Relaxed structures from a DFT study of interstitial H near the interface of h-BN on monolayer MoS2

They can include metastable forms and reference structures, such as a clean host or a free molecule. Learned potentials proposed many of the starting structures, and made any amorphous part.

A periodic cell (B126HMo26N126S52, charge -1), relaxed in r2SCAN+rVV10:
331
Lattice="11.4384 0 0 0 19.8119 0 0 0 16.3476" pbc="T T T"
S 2.443 0.258 1.49
S 10.79 1.022 1.495
S 7.715 1.775 1.506
S 4.637 2.538 1.506
S 1.551 3.302 1.508
S 9.911 4.062 1.514
S 6.831 4.824 1.517
S 3.748 5.586 1.52
S 0.67 6.348 1.524
S 9.031 7.111 1.528
S 5.949 7.875 1.531
S 2.867 8.632 1.532
S 11.23 9.395 1.538
S 8.15 10.157 1.537
S 5.07 10.923 1.542
S 7.271 13.206 1.546
S 1.112 14.694 1.546
S 9.492 15.473 1.546
S 6.414 16.243 1.524
S 3.365 17.025 1.46
S 0.216 17.805 1.457
S 8.6 18.535 1.506
S 5.534 19.304 1.498
S 1.991 11.689 1.56
S 10.359 12.45 1.561
S 4.183 13.957 1.552
Mo 1.573 16.544 2.936
Mo 3.769 18.795 3.039
Mo 0.676 19.559 3.036
Mo 9.037 0.505 3.057
Mo 5.957 1.265 3.06
Mo 2.876 2.028 3.054
Mo 11.232 2.787 3.062
Mo 8.152 3.549 3.068
Mo 5.071 4.311 3.069
Mo 1.99 5.072 3.072
Mo 10.35 5.833 3.078
Mo 7.27 6.597 3.08
Mo 4.187 7.357 3.083
Mo 1.11 8.117 3.088
Mo 9.47 8.881 3.091
Mo 6.39 9.645 3.092
Mo 3.313 10.396 3.094
Mo 0.23 11.156 3.106
Mo 8.586 11.926 3.096
Mo 5.511 12.695 3.102
Mo 2.409 13.455 3.147
Mo 10.821 14.206 3.146
Mo 7.725 14.983 3.094
Mo 4.637 15.76 3.068
Mo 9.933 17.28 3.06
Mo 6.843 18.036 3.064
S 2.437 0.242 4.593
S 10.801 1 4.611
S 7.716 1.765 4.617
S 4.63 2.526 4.617
S 1.553 3.285 4.618
S 9.913 4.047 4.625
S 6.83 4.811 4.628
S 3.748 5.573 4.63
S 0.671 6.333 4.635
S 9.03 7.098 4.638
S 5.948 7.863 4.64
S 2.869 8.616 4.647
S 9.477 15.52 4.649
S 6.393 16.268 4.628
S 3.276 17.011 4.585
S 0.281 17.75 4.581
S 8.608 18.543 4.615
S 5.513 19.298 4.614
S 11.228 9.375 4.653
S 8.148 10.146 4.651
S 5.071 10.913 4.651
S 1.994 11.646 4.665
S 10.338 12.415 4.665
S 7.274 13.208 4.652
S 4.21 13.989 4.653
S 1.075 14.552 4.879
H 0.803 13.455 5.725
B 4.683 0.223 7.929
N 8.496 0.224 7.928
B 2.232 0.694 7.933
N 6.045 0.696 7.931
N 3.594 1.167 7.934
B 11.219 1.166 7.933
N 1.142 1.638 7.926
N 10.129 2.111 7.948
B 1.415 3.054 7.935
N 0.325 3.998 7.949
B 7.952 17.204 7.945
B 5.499 17.676 7.937
N 6.862 18.148 7.916
N 4.409 18.619 7.94
B 9.586 19.091 7.942
B 7.134 19.563 7.918
N 10.947 19.562 7.95
B 8.768 1.639 7.952
B 6.317 2.111 7.973
B 3.867 2.582 7.959
N 7.679 2.583 7.993
N 5.229 3.054 7.999
N 2.777 3.526 7.957
B 10.401 3.526 7.966
B 7.951 3.997 8.026
B 5.501 4.468 8.032
N 9.312 4.47 8.015
B 3.05 4.94 7.978
B 0.597 5.412 7.957
N 4.411 5.412 8.026
N 1.96 5.884 7.961
B 9.584 5.884 8.012
N 10.945 6.356 7.976
B 4.683 6.826 8.023
N 8.494 6.827 8.043
B 2.232 7.299 7.964
N 3.594 7.77 7.99
B 11.218 7.771 7.968
N 1.142 8.243 7.955
B 8.767 8.242 8.011
B 6.316 8.713 8.017
N 10.128 8.714 7.985
B 3.866 9.186 7.987
N 7.677 9.185 8.011
B 1.415 9.659 7.979
N 5.227 9.657 7.996
N 2.776 10.13 7.989
B 10.401 10.13 7.995
N 0.325 10.602 8.008
B 7.95 10.601 7.99
B 5.499 11.073 7.985
N 9.312 11.073 8.003
B 3.048 11.546 8.024
N 6.861 11.544 7.979
N 4.41 12.017 8.007
B 9.585 12.488 8.032
B 7.134 12.96 7.981
B 4.682 13.433 8.012
N 8.496 13.431 8.009
N 6.044 13.903 7.984
B 8.769 14.847 8.011
B 6.316 15.318 7.968
B 3.864 15.791 8.025
N 7.679 15.789 7.968
N 5.226 16.261 7.973
N 2.775 16.733 8.041
B 10.403 16.733 8.025
N 0.325 17.204 8.044
N 9.314 17.675 7.967
B 3.048 18.147 7.977
B 0.597 18.618 7.981
N 1.959 19.091 7.965
N 6.862 4.94 8.063
B 7.133 6.355 8.056
N 6.044 7.298 8.05
B 0.598 12.017 8.066
N 1.96 12.489 8.085
N 10.947 12.96 8.095
B 2.232 13.905 8.104
N 3.593 14.376 8.063
B 11.218 14.376 8.11
N 1.142 14.847 8.133
N 10.13 15.318 8.066
B 1.414 16.262 8.075
N 4.688 0.233 11.233
B 8.501 0.233 11.235
N 2.237 0.705 11.232
B 6.05 0.705 11.234
B 3.599 1.177 11.233
N 11.225 1.177 11.233
B 1.148 1.648 11.234
N 8.774 1.648 11.234
N 6.323 2.12 11.235
B 10.135 2.12 11.235
N 3.871 2.592 11.236
B 7.684 2.592 11.237
N 1.42 3.064 11.238
B 5.233 3.064 11.239
B 2.782 3.535 11.241
N 10.408 3.535 11.24
B 0.331 4.007 11.243
N 7.957 4.007 11.243
N 5.505 4.479 11.246
B 9.318 4.479 11.245
N 3.054 4.95 11.25
B 6.867 4.95 11.248
N 7.956 17.215 11.249
N 5.505 17.687 11.244
B 9.318 17.686 11.248
N 3.055 18.159 11.242
B 6.867 18.158 11.242
N 0.603 18.63 11.241
B 4.416 18.63 11.239
B 1.965 19.102 11.238
N 9.591 19.102 11.238
N 7.139 19.573 11.235
B 10.953 19.573 11.236
N 0.603 5.422 11.253
B 4.416 5.422 11.253
B 1.965 5.894 11.257
N 9.591 5.894 11.254
N 7.14 6.366 11.257
B 10.952 6.365 11.259
N 4.688 6.837 11.262
B 8.501 6.837 11.261
N 2.237 7.309 11.268
B 6.05 7.309 11.264
B 3.599 7.781 11.27
N 11.225 7.781 11.271
B 1.148 8.252 11.276
N 8.774 8.253 11.271
N 6.323 8.724 11.273
B 10.135 8.724 11.277
N 3.872 9.196 11.279
B 7.684 9.196 11.276
N 1.42 9.667 11.286
B 5.233 9.668 11.279
B 2.782 10.139 11.286
N 10.408 10.139 11.287
B 0.331 10.611 11.291
N 7.957 10.611 11.283
N 5.506 11.083 11.283
B 9.318 11.083 11.288
N 3.055 11.554 11.29
B 6.867 11.555 11.283
N 0.603 12.026 11.295
B 4.416 12.026 11.285
B 1.965 12.498 11.291
N 9.59 12.498 11.29
N 7.139 12.97 11.281
B 10.952 12.97 11.291
N 4.689 13.441 11.28
B 8.501 13.441 11.282
N 2.238 13.913 11.284
B 6.05 13.913 11.275
B 3.599 14.385 11.276
N 11.224 14.385 11.283
B 1.148 14.857 11.278
N 8.773 14.856 11.273
N 6.322 15.328 11.264
B 10.135 15.328 11.272
N 3.872 15.8 11.262
B 7.684 15.8 11.262
N 1.42 16.272 11.263
B 5.233 16.271 11.257
B 2.782 16.743 11.256
N 10.407 16.743 11.258
B 0.331 17.215 11.254
N 6.871 4.958 14.431
N 1.153 14.864 14.449
B 1.424 16.278 14.448
N 0.335 17.221 14.449
B 4.693 0.24 14.532
N 8.506 0.241 14.538
B 2.241 0.711 14.525
N 6.055 0.713 14.531
N 3.603 1.184 14.524
B 11.228 1.183 14.528
N 1.152 1.655 14.535
B 8.778 1.656 14.514
B 6.327 2.128 14.495
N 10.139 2.128 14.516
B 3.877 2.599 14.511
N 7.689 2.6 14.478
B 1.425 3.07 14.538
N 5.238 3.071 14.475
N 2.787 3.542 14.522
B 10.411 3.543 14.511
N 0.335 4.014 14.534
B 7.96 4.015 14.457
B 5.51 4.486 14.458
N 9.322 4.487 14.473
B 3.06 4.957 14.52
B 0.607 5.429 14.546
N 4.421 5.429 14.477
B 9.594 5.901 14.495
B 7.143 6.373 14.456
N 10.955 6.373 14.54
B 4.693 6.844 14.499
N 8.504 6.845 14.477
N 6.054 7.316 14.476
N 3.604 7.787 14.548
B 8.777 8.259 14.528
B 6.326 8.73 14.526
N 7.688 9.202 14.538
B 0.608 12.035 14.545
N 1.97 12.507 14.524
N 10.958 12.977 14.518
B 4.692 13.45 14.549
B 2.241 13.922 14.49
N 3.603 14.393 14.499
B 11.23 14.392 14.484
B 8.78 14.864 14.537
N 10.141 15.335 14.487
B 3.875 15.808 14.497
N 5.236 16.279 14.532
B 10.413 16.75 14.485
N 2.786 16.75 14.458
B 7.962 17.222 14.549
B 5.509 17.694 14.545
N 9.324 17.693 14.519
B 3.058 18.164 14.495
B 0.607 18.636 14.488
N 4.419 18.637 14.526
N 1.969 19.108 14.495
B 9.595 19.108 14.527
B 7.144 19.581 14.549
N 10.957 19.58 14.511
N 1.97 5.9 14.551
B 2.242 7.316 14.569
B 11.228 7.788 14.572
N 1.152 8.259 14.595
N 10.138 8.731 14.567
B 3.876 9.203 14.569
B 1.425 9.676 14.594
N 5.237 9.674 14.558
N 2.787 10.147 14.587
B 10.412 10.147 14.581
N 0.336 10.619 14.582
B 7.961 10.618 14.573
B 5.509 11.09 14.577
N 9.323 11.09 14.576
B 3.058 11.563 14.564
N 6.871 11.562 14.583
N 4.42 12.035 14.565
B 9.597 12.506 14.557
B 7.144 12.978 14.579
N 8.507 13.449 14.559
N 6.054 13.921 14.564
B 6.327 15.336 14.556
N 7.689 15.807 14.55
N 6.872 18.166 14.561

A periodic cell (B126HMo26N126S52, net moment 1 μB), relaxed in r2SCAN+rVV10:
331
Lattice="11.4384 0 0 0 19.8119 0 0 0 16.3476" pbc="T T T"
S 4.943 0.596 1.528
S 1.893 1.374 1.484
S 10.2 2.15 1.481
S 7.14 2.885 1.514
S 4.074 3.655 1.503
S 0.986 4.42 1.497
S 9.335 5.186 1.497
S 6.263 5.937 1.502
S 3.184 6.701 1.5
S 0.1 7.466 1.5
S 8.46 8.226 1.502
S 5.38 8.986 1.504
S 2.298 9.75 1.505
S 10.658 10.513 1.507
S 7.581 11.275 1.51
S 4.498 12.038 1.512
S 1.417 12.798 1.514
S 9.778 13.561 1.518
S 6.698 14.323 1.521
S 3.618 15.086 1.526
S 0.54 15.849 1.537
S 8.897 16.611 1.539
S 5.814 17.369 1.534
S 2.73 18.121 1.544
S 8.022 19.642 1.542
S 11.095 18.881 1.568
Mo 0.115 0.912 3
Mo 10.657 3.918 3.048
Mo 3.178 0.095 3.082
Mo 8.461 1.621 3.076
Mo 5.381 2.386 3.071
Mo 2.312 3.152 3.052
Mo 7.581 4.671 3.06
Mo 4.504 5.432 3.059
Mo 1.423 6.196 3.053
Mo 9.779 6.957 3.056
Mo 6.7 7.715 3.059
Mo 3.62 8.477 3.058
Mo 0.539 9.24 3.059
Mo 8.899 10.001 3.062
Mo 5.819 10.762 3.064
Mo 2.738 11.523 3.066
Mo 11.097 12.285 3.069
Mo 8.019 13.047 3.072
Mo 4.938 13.808 3.076
Mo 1.861 14.563 3.079
Mo 10.215 15.326 3.084
Mo 7.131 16.091 3.085
Mo 4.057 16.856 3.092
Mo 0.978 17.604 3.12
Mo 9.331 18.37 3.12
Mo 6.259 19.145 3.091
S 4.936 0.615 4.635
S 1.85 1.379 4.608
S 10.235 2.135 4.604
S 7.141 2.9 4.624
S 4.061 3.66 4.619
S 0.983 4.42 4.604
S 9.343 5.181 4.612
S 6.262 5.939 4.615
S 3.179 6.699 4.612
S 0.101 7.46 4.612
S 8.461 8.221 4.615
S 5.379 8.98 4.616
S 2.297 9.742 4.617
S 10.658 10.503 4.62
S 7.58 11.265 4.622
S 4.497 12.026 4.624
S 1.418 12.781 4.628
S 9.777 13.544 4.633
S 6.696 14.308 4.634
S 3.62 15.071 4.639
S 0.543 15.807 4.644
S 8.88 16.577 4.646
S 5.817 17.364 4.645
S 8.008 19.67 4.65
S 2.752 18.134 4.651
S 11.069 18.775 4.79
H 10.825 17.79 5.737
B 4.051 2.236 7.947
N 5.413 2.707 7.924
N 2.961 3.179 7.95
B 5.686 4.123 7.918
B 3.234 4.594 7.93
N 7.048 4.594 7.925
B 0.783 5.065 7.947
N 4.597 5.067 7.918
N 2.145 5.538 7.933
B 9.771 5.537 7.941
B 7.32 6.01 7.939
N 11.133 6.009 7.932
N 8.681 6.482 7.937
B 2.419 6.953 7.948
B 11.405 7.425 7.931
N 1.329 7.896 7.945
N 10.315 8.369 7.935
B 10.588 9.784 7.945
N 11.133 12.613 7.938
N 6.231 0.348 7.972
B 2.417 0.351 8.022
N 3.778 0.821 7.976
N 1.327 1.293 8.044
B 8.954 1.293 8.036
B 6.503 1.764 7.958
N 7.865 2.235 7.983
B 1.6 2.708 7.994
B 10.588 3.179 8.004
N 0.51 3.65 7.986
B 8.137 3.65 7.957
N 9.499 4.122 7.968
B 4.869 6.482 7.951
N 6.231 6.954 7.964
N 3.78 7.425 7.974
B 8.953 7.897 7.951
B 6.503 8.369 8.001
B 4.053 8.84 8.013
N 7.864 8.841 7.99
B 1.602 9.311 7.968
N 5.414 9.312 8.04
N 2.963 9.783 8.013
N 0.512 10.255 7.951
B 8.136 10.255 7.996
B 5.685 10.726 8.046
N 9.498 10.727 7.961
B 3.236 11.197 8.019
N 7.047 11.198 8.031
B 0.784 11.669 7.956
N 4.596 11.669 8.047
N 2.146 12.141 7.985
B 9.77 12.141 7.954
B 7.318 12.612 8.004
B 4.868 13.083 8.019
N 8.68 13.085 7.969
B 2.418 13.555 7.979
N 6.229 13.556 8.008
N 3.779 14.027 7.993
B 11.405 14.028 7.953
N 1.329 14.5 7.96
B 8.953 14.5 7.969
B 6.502 14.97 7.981
N 10.315 14.973 7.968
B 4.051 15.442 7.977
N 7.864 15.444 7.976
B 1.602 15.915 7.988
N 5.413 15.915 7.97
N 2.962 16.387 7.981
B 10.588 16.385 8.019
N 0.511 16.86 8.026
B 8.135 16.858 7.999
B 5.685 17.33 7.97
N 9.499 17.331 8.037
B 3.234 17.803 7.995
N 7.048 17.802 7.989
N 4.596 18.274 7.971
N 2.145 18.747 8.039
B 7.32 19.218 8.005
B 4.868 19.69 7.97
B 11.405 0.823 8.071
N 10.315 1.764 8.056
B 0.785 18.276 8.067
B 9.769 18.748 8.078
N 11.133 19.218 8.093
N 8.682 19.689 8.056
N 4.052 2.238 11.249
N 1.602 2.71 11.247
B 5.414 2.71 11.246
B 2.963 3.182 11.244
N 10.589 3.182 11.244
B 0.512 3.653 11.242
N 8.137 3.653 11.242
N 5.686 4.125 11.239
B 9.499 4.125 11.24
N 3.235 4.596 11.237
B 7.048 4.596 11.238
N 0.784 5.068 11.235
B 4.597 5.068 11.236
B 2.146 5.54 11.235
N 9.772 5.54 11.234
N 7.321 6.011 11.234
B 11.133 6.012 11.234
N 4.869 6.483 11.233
B 8.682 6.483 11.234
N 2.418 6.955 11.233
B 6.231 6.955 11.234
B 3.78 7.427 11.234
N 11.406 7.427 11.233
B 1.329 7.898 11.234
N 8.955 7.898 11.234
N 6.504 8.37 11.235
B 10.316 8.37 11.235
N 4.052 8.842 11.236
B 7.865 8.842 11.236
N 1.601 9.313 11.238
B 5.414 9.313 11.238
B 2.963 9.785 11.24
N 10.589 9.785 11.24
B 0.512 10.257 11.242
N 8.138 10.257 11.241
N 5.686 10.729 11.243
B 9.499 10.728 11.244
N 3.235 11.201 11.245
B 7.048 11.2 11.246
N 0.784 11.672 11.249
B 4.597 11.672 11.248
N 2.419 0.351 11.261
B 6.231 0.351 11.261
B 3.78 0.823 11.258
N 11.406 0.823 11.261
B 1.329 1.295 11.257
N 8.954 1.295 11.257
N 6.503 1.766 11.252
B 10.316 1.767 11.255
B 7.865 2.238 11.251
B 2.146 12.144 11.252
N 9.772 12.144 11.252
N 7.321 12.616 11.253
B 11.133 12.615 11.256
N 4.87 13.088 11.255
B 8.682 13.087 11.257
N 2.418 13.559 11.259
B 6.231 13.559 11.258
B 3.78 14.031 11.261
N 11.406 14.031 11.264
B 1.329 14.502 11.266
N 8.955 14.502 11.266
N 6.504 14.974 11.265
B 10.316 14.974 11.27
N 4.053 15.446 11.267
B 7.865 15.446 11.269
N 1.601 15.917 11.272
B 5.414 15.918 11.268
B 2.963 16.389 11.271
N 10.589 16.389 11.274
B 0.512 16.861 11.275
N 8.137 16.861 11.273
N 5.687 17.333 11.269
B 9.499 17.333 11.275
N 3.236 17.804 11.27
B 7.048 17.805 11.271
N 0.784 18.276 11.273
B 4.597 18.276 11.268
B 2.146 18.748 11.27
N 9.771 18.748 11.271
N 7.32 19.22 11.267
B 11.134 19.22 11.27
N 4.869 19.691 11.262
B 8.682 19.692 11.266
N 10.317 1.768 14.444
N 5.415 9.316 14.432
B 5.687 10.731 14.438
N 4.598 11.674 14.445
B 2.418 0.354 14.502
N 6.233 0.353 14.548
N 3.78 0.825 14.536
B 11.406 0.825 14.451
N 1.329 1.297 14.463
B 8.956 1.296 14.478
B 6.505 1.768 14.544
B 4.052 2.24 14.546
N 7.867 2.239 14.512
B 1.601 2.711 14.491
N 2.963 3.183 14.531
B 10.589 3.182 14.475
N 0.512 3.654 14.486
B 8.139 3.654 14.522
N 9.5 4.126 14.503
B 3.236 4.599 14.54
N 7.05 4.599 14.548
B 0.785 5.069 14.518
N 2.147 5.542 14.53
B 9.772 5.541 14.523
B 7.321 6.014 14.527
N 11.134 6.013 14.53
B 4.871 6.487 14.515
N 8.683 6.486 14.526
B 2.42 6.957 14.515
N 6.232 6.958 14.502
N 3.782 7.43 14.49
B 11.407 7.429 14.533
N 1.331 7.901 14.519
B 8.955 7.901 14.515
B 6.504 8.373 14.467
N 10.317 8.373 14.532
B 4.054 8.844 14.457
N 7.865 8.845 14.479
B 1.603 9.316 14.505
N 2.965 9.787 14.463
B 10.589 9.787 14.532
N 0.513 10.259 14.53
B 8.137 10.26 14.484
N 9.499 10.731 14.524
B 3.237 11.202 14.47
N 7.048 11.203 14.457
B 0.786 11.673 14.541
N 2.148 12.145 14.516
B 9.771 12.145 14.549
B 7.32 12.617 14.5
B 4.87 13.088 14.49
N 8.682 13.089 14.545
B 2.42 13.56 14.54
N 6.231 13.56 14.506
N 3.781 14.032 14.527
B 6.504 14.975 14.547
N 0.513 16.864 14.538
N 9.501 17.336 14.527
B 3.235 17.808 14.55
B 0.785 18.279 14.503
N 2.146 18.751 14.511
B 9.773 18.75 14.491
B 7.323 19.222 14.532
N 11.134 19.222 14.465
N 8.684 19.693 14.488
N 5.415 2.712 14.564
B 5.687 4.127 14.558
N 4.598 5.071 14.551
N 11.134 12.617 14.573
B 11.407 14.033 14.579
N 1.33 14.504 14.574
B 8.955 14.504 14.566
N 10.317 14.977 14.581
B 4.053 15.447 14.555
N 7.866 15.448 14.563
B 1.602 15.92 14.56
N 5.415 15.919 14.563
N 2.964 16.392 14.562
B 10.59 16.392 14.55
B 8.139 16.863 14.551
B 5.688 17.335 14.567
N 7.05 17.807 14.555
N 4.598 18.279 14.564
B 4.87 19.694 14.554

A periodic cell (B126HMo26N126S52, charge +1), relaxed in r2SCAN+rVV10:
331
Lattice="11.4384 0 0 0 19.8119 0 0 0 16.3476" pbc="T T T"
S 11.061 0.533 1.51
S 7.979 1.29 1.516
S 4.904 2.05 1.518
S 1.825 2.814 1.519
S 10.183 3.576 1.52
S 7.104 4.333 1.521
S 4.024 5.095 1.522
S 0.943 5.859 1.522
S 9.305 6.619 1.522
S 6.226 7.38 1.522
S 3.143 8.143 1.522
S 0.064 8.904 1.521
S 8.426 9.665 1.52
S 5.346 10.427 1.52
S 2.264 11.187 1.518
S 10.623 11.947 1.516
S 7.542 12.71 1.516
S 4.464 13.472 1.516
S 1.386 14.229 1.51
S 9.736 14.992 1.508
S 6.658 15.76 1.513
S 3.587 16.521 1.51
S 0.504 17.286 1.51
S 8.853 18.052 1.507
S 5.779 18.814 1.513
S 2.708 19.58 1.51
Mo 9.3 0.016 3.067
Mo 6.221 0.777 3.072
Mo 3.145 1.541 3.073
Mo 0.064 2.305 3.073
Mo 8.423 3.063 3.075
Mo 5.344 3.824 3.077
Mo 2.264 4.589 3.078
Mo 10.624 5.351 3.078
Mo 7.545 6.11 3.079
Mo 4.465 6.873 3.079
Mo 1.384 7.637 3.079
Mo 9.745 8.398 3.078
Mo 6.667 9.159 3.078
Mo 3.585 9.921 3.077
Mo 0.505 10.682 3.075
Mo 8.864 11.444 3.074
Mo 5.784 12.205 3.074
Mo 2.704 12.965 3.072
Mo 11.062 13.728 3.067
Mo 7.98 14.489 3.069
Mo 4.902 15.252 3.07
Mo 1.829 16.007 3.063
Mo 10.169 16.775 3.058
Mo 7.097 17.541 3.068
Mo 4.021 18.302 3.067
Mo 0.945 19.076 3.062
S 11.061 0.526 4.623
S 7.982 1.284 4.627
S 4.904 2.045 4.63
S 1.824 2.81 4.631
S 10.183 3.572 4.631
S 7.105 4.33 4.633
S 4.024 5.094 4.634
S 0.943 5.858 4.634
S 9.305 6.619 4.634
S 6.226 7.381 4.634
S 3.143 8.145 4.634
S 0.064 8.908 4.634
S 8.427 9.669 4.633
S 5.346 10.431 4.632
S 2.264 11.191 4.631
S 10.623 11.953 4.628
S 7.543 12.714 4.628
S 4.464 13.475 4.628
S 1.384 14.233 4.623
S 9.739 14.998 4.62
S 6.659 15.761 4.624
S 3.584 16.522 4.622
S 0.5 17.286 4.592
S 8.856 18.049 4.619
S 5.778 18.81 4.625
S 2.704 19.575 4.623
H 0.259 17.355 6.701
N 0.247 17.362 7.763
N 5.971 0.85 7.946
N 10.057 8.872 7.947
B 10.329 10.284 7.938
N 0.254 10.758 7.936
N 9.24 11.23 7.942
B 4.609 0.384 7.954
N 8.423 0.377 7.997
B 2.163 0.87 7.994
N 3.521 1.327 7.961
B 11.145 1.342 8.012
N 1.069 1.799 7.992
B 8.694 1.8 7.979
B 6.244 2.27 7.958
N 10.056 2.27 7.984
B 3.795 2.747 7.969
N 7.606 2.739 7.963
B 1.344 3.22 7.974
N 5.157 3.213 7.971
N 2.705 3.685 7.98
B 10.329 3.69 7.965
N 0.253 4.157 7.961
B 7.878 4.158 7.979
B 5.429 4.63 8.011
N 9.24 4.628 7.965
B 2.979 5.102 8.008
N 6.79 5.099 8.014
B 0.527 5.574 7.97
N 4.34 5.57 8.041
N 1.889 6.042 8.001
B 9.512 6.045 7.971
B 7.062 6.515 8.03
N 10.875 6.514 7.959
N 8.423 6.986 7.998
B 2.162 7.457 8.012
B 11.148 7.929 7.958
N 1.071 8.399 7.975
B 8.695 8.4 7.982
B 6.245 8.869 8.038
B 3.795 9.339 8.029
N 7.606 9.342 8.001
B 1.344 9.812 7.966
N 5.155 9.812 8.033
N 2.705 10.283 7.991
B 7.877 10.754 7.971
B 5.427 11.223 7.993
B 2.979 11.693 7.976
N 6.788 11.698 7.973
B 0.526 12.168 7.955
N 4.338 12.169 7.974
N 1.888 12.641 7.97
B 9.51 12.64 7.962
B 7.058 13.109 7.97
N 10.874 13.119 7.968
B 4.612 13.579 7.968
N 8.421 13.586 7.983
B 2.168 14.044 7.995
N 5.971 14.056 7.966
N 3.521 14.528 7.982
B 11.143 14.521 8.008
N 1.071 14.999 8.02
B 8.681 14.992 8.022
B 6.241 15.467 7.985
N 10.052 15.473 8.04
B 3.803 15.935 7.995
N 7.603 15.944 8.019
B 1.386 16.376 7.994
N 5.154 16.415 7.982
N 2.704 16.887 8.011
B 10.268 16.869 8.014
B 7.861 17.357 8.033
B 5.423 17.83 7.978
B 2.98 18.308 7.992
N 6.783 18.303 7.996
B 0.533 18.839 8
N 4.331 18.775 7.963
N 1.884 19.254 8.011
B 9.503 19.254 8.032
B 7.057 19.72 7.978
N 10.872 19.725 8.041
B 4.612 6.985 8.059
N 5.973 7.456 8.063
N 3.522 7.927 8.051
N 9.233 17.831 8.056
N 2.156 0.853 11.249
N 11.143 1.325 11.248
N 2.155 14.061 11.246
N 11.143 14.532 11.237
B 1.067 15.002 11.24
N 8.692 15.004 11.246
B 10.053 15.474 11.241
N 3.79 15.948 11.248
N 1.339 16.42 11.218
B 2.703 16.892 11.242
N 10.326 16.892 11.219
B 0.25 17.363 11.234
N 7.875 17.363 11.247
B 9.235 17.836 11.242
N 2.973 18.307 11.241
N 0.522 18.778 11.219
B 1.885 19.252 11.243
N 9.509 19.25 11.24
B 10.87 19.724 11.242
N 4.607 0.382 11.258
B 8.418 0.384 11.256
B 5.968 0.855 11.262
B 3.518 1.327 11.26
B 1.066 1.798 11.255
N 8.692 1.797 11.257
N 6.241 2.268 11.261
B 10.053 2.27 11.258
N 3.789 2.74 11.261
B 7.602 2.742 11.262
N 1.338 3.211 11.258
B 5.151 3.213 11.263
B 2.7 3.685 11.261
N 10.325 3.683 11.259
B 0.249 4.156 11.261
N 7.874 4.155 11.26
N 5.423 4.626 11.26
B 9.236 4.628 11.261
N 2.972 5.098 11.259
B 6.785 5.099 11.261
N 0.521 5.57 11.259
B 4.334 5.571 11.261
B 1.882 6.042 11.26
N 9.508 6.041 11.259
N 7.057 6.513 11.258
B 10.87 6.513 11.259
N 4.606 6.985 11.258
B 8.418 6.985 11.259
N 2.155 7.457 11.257
B 5.968 7.457 11.259
B 3.516 7.928 11.259
N 11.142 7.928 11.257
B 1.065 8.399 11.258
N 8.691 8.4 11.257
N 6.24 8.872 11.257
B 10.053 8.871 11.258
N 3.789 9.344 11.257
B 7.602 9.343 11.259
N 1.338 9.815 11.257
B 5.151 9.815 11.259
B 2.7 10.286 11.259
N 10.325 10.287 11.256
B 0.249 10.757 11.257
N 7.874 10.759 11.257
N 5.423 11.231 11.258
B 9.236 11.229 11.258
N 2.972 11.702 11.257
B 6.785 11.701 11.26
N 0.521 12.174 11.253
B 4.334 12.173 11.259
B 1.883 12.643 11.255
N 9.509 12.646 11.253
N 7.058 13.118 11.257
B 10.87 13.115 11.252
N 4.607 13.59 11.257
B 8.419 13.587 11.256
B 5.968 14.06 11.26
B 3.518 14.531 11.254
N 6.241 15.477 11.256
B 7.602 15.947 11.255
B 5.152 16.42 11.258
N 5.424 17.835 11.256
B 6.785 18.308 11.258
B 4.336 18.78 11.257
N 7.058 19.722 11.257
N 5.967 7.457 14.449
B 10.325 16.891 14.437
N 0.248 17.363 14.427
N 9.235 17.834 14.444
N 8.419 0.38 14.516
B 2.154 0.853 14.535
B 11.141 1.324 14.514
N 1.064 1.796 14.535
B 8.691 1.796 14.54
N 10.052 2.267 14.539
B 1.338 3.212 14.549
N 5.151 3.213 14.548
N 2.7 3.684 14.54
B 7.873 4.156 14.538
B 5.423 4.628 14.506
B 2.973 5.099 14.508
N 6.784 5.099 14.501
B 0.521 5.571 14.545
N 4.334 5.571 14.474
N 1.883 6.042 14.513
B 9.507 6.043 14.543
B 7.056 6.514 14.485
B 4.606 6.985 14.454
N 8.417 6.986 14.515
B 2.156 7.457 14.501
N 3.517 7.928 14.46
N 1.066 8.399 14.536
B 8.69 8.4 14.53
B 6.239 8.871 14.474
B 3.789 9.342 14.482
N 7.6 9.344 14.51
B 1.338 9.814 14.545
N 5.15 9.815 14.477
N 2.7 10.286 14.52
B 7.873 10.758 14.54
B 5.422 11.229 14.519
B 2.971 11.701 14.539
N 6.784 11.702 14.538
N 4.333 12.173 14.539
N 1.882 12.646 14.549
B 9.508 12.646 14.55
B 7.057 13.117 14.545
N 10.87 13.119 14.54
B 4.605 13.588 14.55
N 8.419 13.59 14.534
B 2.154 14.061 14.527
N 3.515 14.533 14.54
B 11.142 14.533 14.492
N 1.065 15.005 14.485
B 8.691 15.004 14.497
B 6.24 15.476 14.536
N 10.053 15.476 14.457
B 3.788 15.948 14.531
N 7.602 15.947 14.501
B 1.337 16.42 14.468
N 5.15 16.419 14.543
N 2.698 16.892 14.498
B 7.874 17.362 14.49
B 5.423 17.834 14.546
B 2.97 18.306 14.518
N 6.785 18.305 14.528
B 0.519 18.778 14.459
N 1.881 19.249 14.497
B 9.508 19.249 14.472
B 7.057 19.721 14.542
N 10.869 19.721 14.464
B 4.605 0.381 14.57
N 5.968 0.852 14.576
N 3.515 1.325 14.568
B 6.24 2.269 14.563
B 3.789 2.741 14.555
N 7.601 2.74 14.555
B 10.325 3.683 14.555
N 0.248 4.155 14.557
N 9.235 4.627 14.551
N 10.87 6.513 14.554
B 11.142 7.928 14.554
N 10.052 8.872 14.564
B 10.324 10.287 14.573
N 0.249 10.759 14.576
N 9.235 11.231 14.569
B 0.52 12.174 14.558
N 5.967 14.061 14.551
N 4.332 18.777 14.556
